Relaxed surfaces of Ni4Pt5 (C2/m)

Miller indices refer to the conventional cell with roughly a = 8.5 Å, b = 3.8 Å, c = 8.1 Å, beta = 108.5°. A slab's termination, or an adsorbate's site, needn't be the most stable one. Unless it was free, the lattice is the bulk crystal's, which may come from another functional.

A (11-3) slab (16 Ni and 20 Pt atoms, net moment 20.3 μB), relaxed in RPBE:
36
Lattice="4.6929 0 0 2.3064 12.1702 0 0 0 20.9031" pbc="T T F"
Pt 1.592 2.693 7.12
Pt 1.488 5.453 7.145
Pt 6.212 10.756 7.12
Pt 3.908 12.145 7.14
Ni 3.893 1.342 7.198
Ni 3.882 4.092 7.2
Pt 3.836 6.788 7.151
Ni 1.54 8.105 7.219
Ni 3.884 9.462 7.22
Pt 4.628 2.746 9.337
Pt 4.693 8.08 9.333
Pt 0.006 0.01 9.351
Ni 2.335 1.372 9.351
Pt 2.31 4.101 9.368
Ni 4.676 5.417 9.365
Ni 2.344 6.761 9.387
Pt 2.373 9.444 9.381
Ni 4.661 10.815 9.357
Pt 3.081 0.04 11.522
Ni 3.11 2.723 11.516
Ni 0.778 4.066 11.538
Pt 3.144 5.383 11.535
Ni 3.1 10.839 11.546
Pt 0.761 1.403 11.57
Pt 5.519 6.738 11.566
Ni 3.119 8.111 11.552
Pt 5.447 9.474 11.552
Ni 1.57 0.021 13.684
Ni 3.914 1.379 13.685
Ni 1.572 5.392 13.703
Ni 1.561 8.141 13.705
Pt 1.618 2.695 13.752
Pt 3.966 4.031 13.758
Pt 3.862 6.791 13.783
Pt 3.853 9.509 13.763
Pt 6.241 10.897 13.783

A (11-3) slab with H added as an adsorbate (1 H, 32 Ni and 40 Pt atoms, net moment 39.9 μB), relaxed in RPBE with the first 36 atoms held:
73
Lattice="9.3859 0 0 2.3064 12.1702 0 0 0 20.9031" pbc="T T F"
Ni 3.893 1.342 5.948
Ni 8.586 1.342 5.948
Pt 1.592 2.693 5.87
Pt 6.285 2.693 5.87
Ni 3.882 4.092 5.95
Ni 8.575 4.092 5.95
Pt 1.488 5.453 5.895
Pt 6.181 5.453 5.895
Pt 3.836 6.788 5.901
Pt 8.529 6.788 5.901
Pt 6.212 10.756 5.87
Pt 10.905 10.756 5.87
Pt 3.908 12.145 5.89
Pt 8.601 12.145 5.89
Ni 1.54 8.105 5.969
Ni 6.233 8.105 5.969
Ni 3.884 9.462 5.97
Ni 8.577 9.462 5.97
Pt 0.006 0.01 8.101
Pt 4.699 0.01 8.101
Ni 2.335 1.372 8.101
Ni 7.028 1.372 8.101
Pt 4.628 2.746 8.087
Pt 9.321 2.746 8.087
Pt 2.31 4.101 8.118
Pt 7.002 4.101 8.118
Ni 4.676 5.417 8.115
Ni 9.369 5.417 8.115
Ni 2.344 6.761 8.137
Ni 7.037 6.761 8.137
Pt 4.693 8.08 8.083
Pt 9.386 8.08 8.083
Pt 2.373 9.444 8.131
Pt 7.066 9.444 8.131
Ni 4.661 10.815 8.107
Ni 9.354 10.815 8.107
Pt 3.077 0.043 10.27
Pt 7.772 0.042 10.272
Pt 0.758 1.41 10.319
Pt 5.451 1.406 10.319
Ni 3.106 2.726 10.264
Ni 7.8 2.728 10.264
Ni 0.778 4.075 10.293
Ni 5.466 4.071 10.285
Pt 3.135 5.386 10.291
Pt 7.827 5.39 10.284
Pt 5.501 6.742 10.329
Pt 10.204 6.739 10.316
Ni 3.112 8.115 10.304
Ni 7.805 8.114 10.3
Pt 5.443 9.476 10.301
Pt 10.141 9.473 10.308
Ni 3.095 10.842 10.293
Ni 7.792 10.84 10.296
Ni 1.563 0.03 12.434
Ni 6.259 0.025 12.435
Ni 3.908 1.378 12.434
Ni 8.604 1.386 12.434
Pt 1.613 2.701 12.503
Pt 6.313 2.693 12.503
Pt 3.971 4.01 12.501
Pt 8.653 4.036 12.506
Ni 1.544 5.394 12.484
Ni 6.254 5.387 12.453
Pt 8.521 6.797 12.53
Ni 6.243 8.157 12.456
Ni 10.917 8.159 12.481
Pt 3.854 9.541 12.508
Pt 8.54 9.515 12.513
Pt 6.241 10.905 12.533
Pt 10.928 10.905 12.536
Pt 3.877 6.796 12.568
H 2.354 6.788 13.383

A (11-3) slab with H added as an adsorbate (1 H, 32 Ni and 40 Pt atoms, net moment 40.2 μB), relaxed in RPBE with the first 36 atoms held:
73
Lattice="9.3859 0 0 2.3064 12.1702 0 0 0 20.9031" pbc="T T F"
Ni 3.893 1.342 5.948
Ni 8.586 1.342 5.948
Pt 1.592 2.693 5.87
Pt 6.285 2.693 5.87
Ni 3.882 4.092 5.95
Ni 8.575 4.092 5.95
Pt 1.488 5.453 5.895
Pt 6.181 5.453 5.895
Pt 3.836 6.788 5.901
Pt 8.529 6.788 5.901
Pt 6.212 10.756 5.87
Pt 10.905 10.756 5.87
Pt 3.908 12.145 5.89
Pt 8.601 12.145 5.89
Ni 1.54 8.105 5.969
Ni 6.233 8.105 5.969
Ni 3.884 9.462 5.97
Ni 8.577 9.462 5.97
Pt 0.006 0.01 8.101
Pt 4.699 0.01 8.101
Ni 2.335 1.372 8.101
Ni 7.028 1.372 8.101
Pt 4.628 2.746 8.087
Pt 9.321 2.746 8.087
Pt 2.31 4.101 8.118
Pt 7.002 4.101 8.118
Ni 4.676 5.417 8.115
Ni 9.369 5.417 8.115
Ni 2.344 6.761 8.137
Ni 7.037 6.761 8.137
Pt 4.693 8.08 8.083
Pt 9.386 8.08 8.083
Pt 2.373 9.444 8.131
Pt 7.066 9.444 8.131
Ni 4.661 10.815 8.107
Ni 9.354 10.815 8.107
Pt 3.089 0.031 10.287
Pt 7.773 0.045 10.271
Pt 0.769 1.402 10.318
Pt 5.452 1.404 10.322
Ni 3.113 2.722 10.268
Ni 7.802 2.726 10.264
Ni 0.777 4.069 10.286
Ni 5.469 4.071 10.286
Pt 3.145 5.39 10.284
Pt 7.834 5.388 10.285
Pt 10.212 6.741 10.314
Pt 5.518 6.751 10.318
Ni 3.127 8.124 10.303
Ni 7.812 8.117 10.3
Pt 5.469 9.492 10.322
Pt 10.139 9.478 10.302
Ni 3.106 10.839 10.295
Ni 7.788 10.842 10.299
Ni 1.565 0.029 12.436
Ni 6.273 0.029 12.435
Ni 3.91 1.397 12.44
Ni 8.605 1.389 12.433
Pt 1.614 2.704 12.5
Pt 6.311 2.707 12.499
Pt 3.964 4.039 12.509
Pt 8.657 4.038 12.509
Ni 1.569 5.398 12.452
Ni 6.263 5.399 12.455
Pt 3.86 6.795 12.533
Pt 8.559 6.796 12.531
Ni 1.559 8.146 12.454
Ni 6.252 8.141 12.453
Pt 3.848 9.511 12.511
Pt 8.548 9.514 12.506
Pt 10.937 10.905 12.529
Pt 6.244 10.925 12.64
H 6.422 11.101 14.19

A (11-3) slab with H added as an adsorbate (1 H, 32 Ni and 40 Pt atoms, net moment 39.9 μB), relaxed in RPBE with the first 36 atoms held:
73
Lattice="9.3859 0 0 2.3064 12.1702 0 0 0 20.9031" pbc="T T F"
Ni 3.893 1.342 5.948
Ni 8.586 1.342 5.948
Pt 1.592 2.693 5.87
Pt 6.285 2.693 5.87
Ni 3.882 4.092 5.95
Ni 8.575 4.092 5.95
Pt 1.488 5.453 5.895
Pt 6.181 5.453 5.895
Pt 3.836 6.788 5.901
Pt 8.529 6.788 5.901
Pt 6.212 10.756 5.87
Pt 10.905 10.756 5.87
Pt 3.908 12.145 5.89
Pt 8.601 12.145 5.89
Ni 1.54 8.105 5.969
Ni 6.233 8.105 5.969
Ni 3.884 9.462 5.97
Ni 8.577 9.462 5.97
Pt 0.006 0.01 8.101
Pt 4.699 0.01 8.101
Ni 2.335 1.372 8.101
Ni 7.028 1.372 8.101
Pt 4.628 2.746 8.087
Pt 9.321 2.746 8.087
Pt 2.31 4.101 8.118
Pt 7.002 4.101 8.118
Ni 4.676 5.417 8.115
Ni 9.369 5.417 8.115
Ni 2.344 6.761 8.137
Ni 7.037 6.761 8.137
Pt 4.693 8.08 8.083
Pt 9.386 8.08 8.083
Pt 2.373 9.444 8.131
Pt 7.066 9.444 8.131
Ni 4.661 10.815 8.107
Ni 9.354 10.815 8.107
Pt 3.083 0.036 10.268
Pt 7.768 0.046 10.269
Pt 0.761 1.402 10.324
Pt 5.445 1.405 10.325
Ni 3.107 2.721 10.268
Ni 7.798 2.725 10.266
Ni 0.772 4.068 10.286
Ni 5.467 4.068 10.285
Pt 3.14 5.386 10.284
Pt 7.832 5.388 10.284
Pt 5.514 6.743 10.317
Pt 10.207 6.742 10.314
Ni 3.119 8.116 10.299
Ni 7.809 8.114 10.297
Pt 5.454 9.481 10.311
Pt 10.138 9.48 10.301
Ni 3.102 10.843 10.299
Ni 7.786 10.841 10.296
Ni 6.277 0.026 12.433
Ni 8.604 1.39 12.435
Ni 1.567 0.041 12.462
Ni 3.89 1.408 12.458
Pt 1.595 2.733 12.497
Pt 6.302 2.701 12.504
Pt 3.959 4.035 12.506
Pt 8.639 4.044 12.513
Ni 1.558 5.408 12.456
Ni 6.255 5.397 12.454
Pt 3.857 6.787 12.535
Pt 8.549 6.798 12.532
Ni 1.55 8.14 12.454
Ni 6.248 8.147 12.456
Pt 3.832 9.492 12.505
Pt 8.537 9.515 12.504
Pt 10.934 10.906 12.53
Pt 6.241 10.891 12.599
H 3.183 0.054 13.407

A (11-3) slab with OH added as an adsorbate (1 H, 32 Ni, 1 O and 40 Pt atoms, net moment 40.5 μB), relaxed in RPBE with the first 36 atoms held:
74
Lattice="9.3859 0 0 2.3064 12.1702 0 0 0 20.9031" pbc="T T F"
Ni 3.893 1.342 5.948
Ni 8.586 1.342 5.948
Pt 1.592 2.693 5.87
Pt 6.285 2.693 5.87
Ni 3.882 4.092 5.95
Ni 8.575 4.092 5.95
Pt 1.488 5.453 5.895
Pt 6.181 5.453 5.895
Pt 3.836 6.788 5.901
Pt 8.529 6.788 5.901
Pt 6.212 10.756 5.87
Pt 10.905 10.756 5.87
Pt 3.908 12.145 5.89
Pt 8.601 12.145 5.89
Ni 1.54 8.105 5.969
Ni 6.233 8.105 5.969
Ni 3.884 9.462 5.97
Ni 8.577 9.462 5.97
Pt 0.006 0.01 8.101
Pt 4.699 0.01 8.101
Ni 2.335 1.372 8.101
Ni 7.028 1.372 8.101
Pt 4.628 2.746 8.087
Pt 9.321 2.746 8.087
Pt 2.31 4.101 8.118
Pt 7.002 4.101 8.118
Ni 4.676 5.417 8.115
Ni 9.369 5.417 8.115
Ni 2.344 6.761 8.137
Ni 7.037 6.761 8.137
Pt 4.693 8.08 8.083
Pt 9.386 8.08 8.083
Pt 2.373 9.444 8.131
Pt 7.066 9.444 8.131
Ni 4.661 10.815 8.107
Ni 9.354 10.815 8.107
Pt 3.079 0.034 10.268
Pt 7.768 0.04 10.268
Pt 0.757 1.401 10.317
Pt 5.45 1.408 10.314
Ni 3.106 2.724 10.259
Ni 7.797 2.721 10.26
Ni 0.777 4.064 10.28
Ni 5.491 4.08 10.328
Pt 3.142 5.388 10.272
Pt 7.83 5.384 10.298
Pt 5.523 6.733 10.336
Pt 10.191 6.745 10.347
Ni 3.119 8.116 10.289
Ni 7.804 8.107 10.309
Pt 5.467 9.456 10.334
Pt 10.136 9.481 10.294
Ni 3.106 10.835 10.288
Ni 7.785 10.842 10.29
Ni 1.565 0.023 12.436
Ni 6.256 0.026 12.436
Ni 3.91 1.375 12.436
Ni 8.604 1.363 12.437
Ni 1.581 5.338 12.449
Pt 1.623 2.663 12.51
Pt 6.304 2.666 12.51
Pt 3.941 4.011 12.501
Pt 8.671 3.976 12.484
Ni 6.209 5.318 12.534
Pt 3.78 6.797 12.506
Ni 1.568 8.193 12.454
Ni 6.18 8.225 12.532
Pt 3.836 9.531 12.516
Pt 8.552 9.553 12.493
Pt 6.236 10.926 12.543
Pt 10.937 10.915 12.534
Pt 8.714 6.785 12.554
O 6.855 6.792 13.768
H 6.911 6.802 14.738

A (11-3) slab with OH added as an adsorbate (1 H, 32 Ni, 1 O and 40 Pt atoms, net moment 41 μB), relaxed in RPBE with the first 36 atoms held:
74
Lattice="9.3859 0 0 2.3064 12.1702 0 0 0 20.9031" pbc="T T F"
Ni 3.893 1.342 5.948
Ni 8.586 1.342 5.948
Pt 1.592 2.693 5.87
Pt 6.285 2.693 5.87
Ni 3.882 4.092 5.95
Ni 8.575 4.092 5.95
Pt 1.488 5.453 5.895
Pt 6.181 5.453 5.895
Pt 3.836 6.788 5.901
Pt 8.529 6.788 5.901
Pt 6.212 10.756 5.87
Pt 10.905 10.756 5.87
Pt 3.908 12.145 5.89
Pt 8.601 12.145 5.89
Ni 1.54 8.105 5.969
Ni 6.233 8.105 5.969
Ni 3.884 9.462 5.97
Ni 8.577 9.462 5.97
Pt 0.006 0.01 8.101
Pt 4.699 0.01 8.101
Ni 2.335 1.372 8.101
Ni 7.028 1.372 8.101
Pt 4.628 2.746 8.087
Pt 9.321 2.746 8.087
Pt 2.31 4.101 8.118
Pt 7.002 4.101 8.118
Ni 4.676 5.417 8.115
Ni 9.369 5.417 8.115
Ni 2.344 6.761 8.137
Ni 7.037 6.761 8.137
Pt 4.693 8.08 8.083
Pt 9.386 8.08 8.083
Pt 2.373 9.444 8.131
Pt 7.066 9.444 8.131
Ni 4.661 10.815 8.107
Ni 9.354 10.815 8.107
Pt 3.074 0.046 10.268
Pt 7.775 0.029 10.273
Pt 0.757 1.412 10.32
Pt 5.454 1.4 10.316
Ni 3.107 2.725 10.263
Ni 7.8 2.719 10.259
Ni 0.797 4.082 10.328
Ni 5.468 4.06 10.283
Pt 3.137 5.383 10.3
Pt 7.842 5.378 10.269
Pt 5.525 6.735 10.292
Pt 10.214 6.73 10.336
Ni 3.112 8.109 10.312
Ni 7.815 8.12 10.285
Pt 10.168 9.448 10.345
Pt 5.44 9.483 10.294
Ni 3.096 10.843 10.295
Ni 7.798 10.836 10.288
Ni 1.564 0.033 12.438
Ni 6.254 0.025 12.436
Ni 3.912 1.381 12.435
Ni 8.603 1.38 12.436
Ni 6.255 5.356 12.444
Ni 6.238 8.193 12.45
Pt 1.614 2.698 12.507
Pt 6.311 2.677 12.507
Pt 3.973 4.011 12.503
Pt 8.642 4.023 12.498
Pt 4 6.799 12.501
Pt 8.432 6.805 12.486
Pt 3.852 9.535 12.506
Pt 8.525 9.535 12.507
Pt 6.233 10.918 12.533
Pt 10.931 10.911 12.545
Ni 1.572 5.412 12.595
Ni 10.908 8.143 12.586
O 1.573 6.789 14.032
H 2.365 6.811 14.602
